Relaxed structures: P4/nmm LaCuOSe(100) on I4/mmm Bi2O2Se(103)

2 cells of LaCuOSe(100) on 2 of Bi2O2Se(103), with [010] along [010]; the film is strained by −3.5% and −3.9% in the plane and +2.9% along its normal. The learned potential PET-MAD placed the film on the substrate, for up to three pairs of terminations. DFT then relaxed up to 6 Å on each side of the interface, with the rest of the substrate held and the rest of the film rigid, and the same atoms of each slab alone.

The interface (32 Bi, 18 Cu, 18 La, 50 O and 34 Se atoms), relaxed in r2SCAN+rVV10:
152
Lattice="3.8845 0 0 0 16.8887 0 0 0 53.76" pbc="T T F"
O 1.914 6.685 7.007
O 3.856 15.13 7.007
Bi 1.919 4.446 7.536
Bi 3.861 12.89 7.536
Se 3.872 1.992 7.801
Bi 3.804 7.522 7.84
Se 1.93 10.436 7.801
Bi 1.862 15.966 7.84
O 3.864 5.377 8.345
O 1.922 13.822 8.345
O 1.933 4.138 9.731
O 3.875 12.583 9.731
Bi 1.938 1.848 10.135
Bi 3.88 10.293 10.135
Se 1.968 7.634 10.365
Se 0.026 16.078 10.365
Bi 3.873 4.982 10.684
Bi 1.931 13.427 10.684
O 3.877 2.798 11.152
O 1.934 11.242 11.152
O 1.942 1.405 12.516
O 0 9.85 12.516
Bi 0 7.597 13.052
Bi 1.942 16.041 13.052
Se 1.942 4.957 13.219
Se 0 13.402 13.219
Bi 0 2.318 13.386
Bi 1.942 10.763 13.386
O 0 0.065 13.922
O 1.942 8.509 13.922
O 0 7.169 15.328
O 1.942 15.614 15.328
Bi 0 4.916 15.863
Bi 1.942 13.361 15.863
Se 1.942 2.277 16.031
Se 0 10.721 16.031
Bi 1.942 8.082 16.198
Bi 0 16.527 16.198
O 1.942 5.829 16.734
O 0 14.274 16.734
O 0 4.489 18.139
O 1.942 12.933 18.139
Bi 0 2.236 18.675
Bi 1.942 10.68 18.675
Se 0 8.041 18.842
Se 1.942 16.485 18.842
Bi 1.942 5.402 19.01
Bi 0 13.846 19.01
O 1.942 3.149 19.545
O 0 11.593 19.545
O 0 1.809 20.951
O 1.942 10.253 20.951
Bi 1.942 8 21.486
Bi 0 16.444 21.486
Se 0 5.361 21.654
Se 1.942 13.805 21.654
Bi 1.942 2.721 21.821
Bi 0 11.166 21.821
O 1.942 0.469 22.357
O 0 8.913 22.357
O 1.987 7.574 23.74
O 3.839 16.018 23.74
Bi 2.024 5.358 24.408
Bi 3.801 13.802 24.407
Bi 1.922 0.014 24.633
Se 0.112 2.729 24.619
Bi 0.02 8.458 24.633
Se 1.828 11.174 24.619
O 0.076 6.267 25.181
O 1.864 14.711 25.18
O 2.095 4.906 26.685
O 3.729 13.35 26.685
Bi 1.878 2.818 27.077
Se 2.131 8.279 27.107
Bi 0.06 11.262 27.077
Se 3.692 16.724 27.108
Bi 3.868 6.179 27.64
Bi 1.958 14.623 27.639
O 0.136 3.04 28.363
O 1.803 11.484 28.363
La 3.192 1.117 30.033
O 0.701 8.428 30
La 2.626 9.561 30.033
O 1.233 16.873 30.001
Cu 0.599 4.123 30.072
Se 2.527 5.533 30.096
Cu 1.337 12.567 30.071
Se 3.293 13.977 30.097
Se 1.065 2.733 32.095
La 0.781 7.179 32.071
O 2.735 8.434 32.092
Se 0.869 11.177 32.094
La 1.153 15.623 32.071
O 3.084 16.879 32.093
Cu 3.009 4.182 32.213
Cu 2.809 12.626 32.214
La 2.984 1.179 34.177
Cu 0.921 4.148 34.185
Se 2.857 5.625 34.19
O 0.891 8.363 34.169
La 2.835 9.623 34.177
Cu 1.011 12.592 34.185
Se 2.96 14.069 34.19
O 1.043 16.807 34.17
Se 0.968 2.745 36.248
Cu 2.91 4.208 36.25
O 2.909 8.436 36.25
Se 0.968 11.189 36.248
Cu 2.91 12.653 36.25
O 2.909 16.88 36.25
La 0.966 7.176 36.251
La 0.966 15.621 36.251
La 2.909 1.179 38.327
Cu 0.966 4.147 38.327
Se 2.908 5.612 38.329
O 0.967 8.364 38.328
La 2.909 9.624 38.327
Cu 0.966 12.591 38.327
Se 2.908 14.056 38.329
O 0.967 16.808 38.328
Se 0.968 2.745 40.406
Cu 2.91 4.208 40.408
La 0.966 7.176 40.409
O 2.909 8.436 40.408
Se 0.968 11.189 40.406
Cu 2.91 12.653 40.408
La 0.966 15.621 40.409
O 2.909 16.88 40.408
La 2.909 1.167 42.45
Cu 0.969 4.236 42.401
La 2.909 9.611 42.45
Cu 0.969 12.68 42.401
Se 2.91 5.701 42.464
O 0.968 8.352 42.524
Se 2.91 14.146 42.464
O 0.968 16.797 42.524
Se 0.972 2.773 44.384
Se 0.972 11.217 44.384
Cu 2.915 4.374 44.478
Cu 2.915 12.818 44.478
O 2.911 0.041 44.628
O 2.911 8.485 44.628
La 0.969 7.255 44.716
La 0.969 15.699 44.716
Cu 0.97 4.385 46.134
Cu 0.97 12.829 46.134
La 2.911 1.397 46.476
La 2.911 9.841 46.476
O 0.969 0.308 46.665
O 0.969 8.752 46.665
Se 2.912 5.487 46.767
Se 2.912 13.931 46.767

The strained slab of P4/nmm LaCuOSe(100) alone (18 Cu, 18 La, 18 O and 18 Se atoms), relaxed in r2SCAN+rVV10:
72
Lattice="3.8845 0 0 0 16.8887 0 0 0 30.24" pbc="T T F"
O 0.962 0.411 6.727
Se 2.905 5.455 6.673
O 0.962 8.856 6.727
Se 2.905 13.899 6.673
La 2.904 1.485 6.951
La 2.904 9.929 6.951
Cu 0.963 4.427 7.38
Cu 0.963 12.872 7.38
La 0.962 7.319 8.701
La 0.962 15.764 8.701
O 2.904 0.107 8.782
O 2.904 8.552 8.782
Cu 2.905 4.417 8.991
Cu 2.905 12.861 8.991
Se 0.962 2.779 9.084
Se 0.962 11.223 9.084
O 0.962 8.391 10.905
O 0.962 16.835 10.905
La 2.904 1.208 10.986
Se 2.904 5.748 10.986
La 2.904 9.653 10.986
Se 2.904 14.193 10.986
Cu 0.961 4.286 11.051
Cu 0.961 12.731 11.051
O 2.904 0.038 13.041
Se 0.963 2.791 13.039
Cu 2.905 4.255 13.041
La 0.961 7.223 13.042
O 2.904 8.482 13.041
Se 0.963 11.235 13.039
Cu 2.905 12.699 13.041
La 0.961 15.667 13.042
La 2.903 1.226 15.118
Cu 0.961 4.193 15.118
Se 2.903 5.658 15.12
O 0.962 8.411 15.119
La 2.903 9.67 15.118
Cu 0.961 12.638 15.118
Se 2.903 14.102 15.12
O 0.962 16.855 15.119
O 2.904 0.038 17.199
Se 0.963 2.791 17.197
Cu 2.905 4.255 17.199
La 0.961 7.223 17.2
O 2.904 8.482 17.199
Se 0.963 11.235 17.197
Cu 2.905 12.699 17.199
La 0.961 15.667 17.2
La 2.904 1.213 19.241
Cu 0.964 4.282 19.192
La 2.904 9.657 19.241
Cu 0.964 12.726 19.192
Se 2.905 5.748 19.255
O 0.963 8.399 19.315
Se 2.905 14.192 19.255
O 0.963 16.843 19.315
Se 0.967 2.819 21.175
Se 0.967 11.264 21.175
Cu 2.91 4.42 21.269
Cu 2.91 12.864 21.269
O 2.906 0.087 21.419
O 2.906 8.531 21.419
La 0.963 7.301 21.507
La 0.963 15.745 21.507
Cu 0.965 4.431 22.925
Cu 0.965 12.875 22.925
La 2.905 1.443 23.267
La 2.905 9.887 23.267
O 0.964 0.354 23.456
O 0.964 8.799 23.456
Se 2.907 5.533 23.558
Se 2.907 13.977 23.558
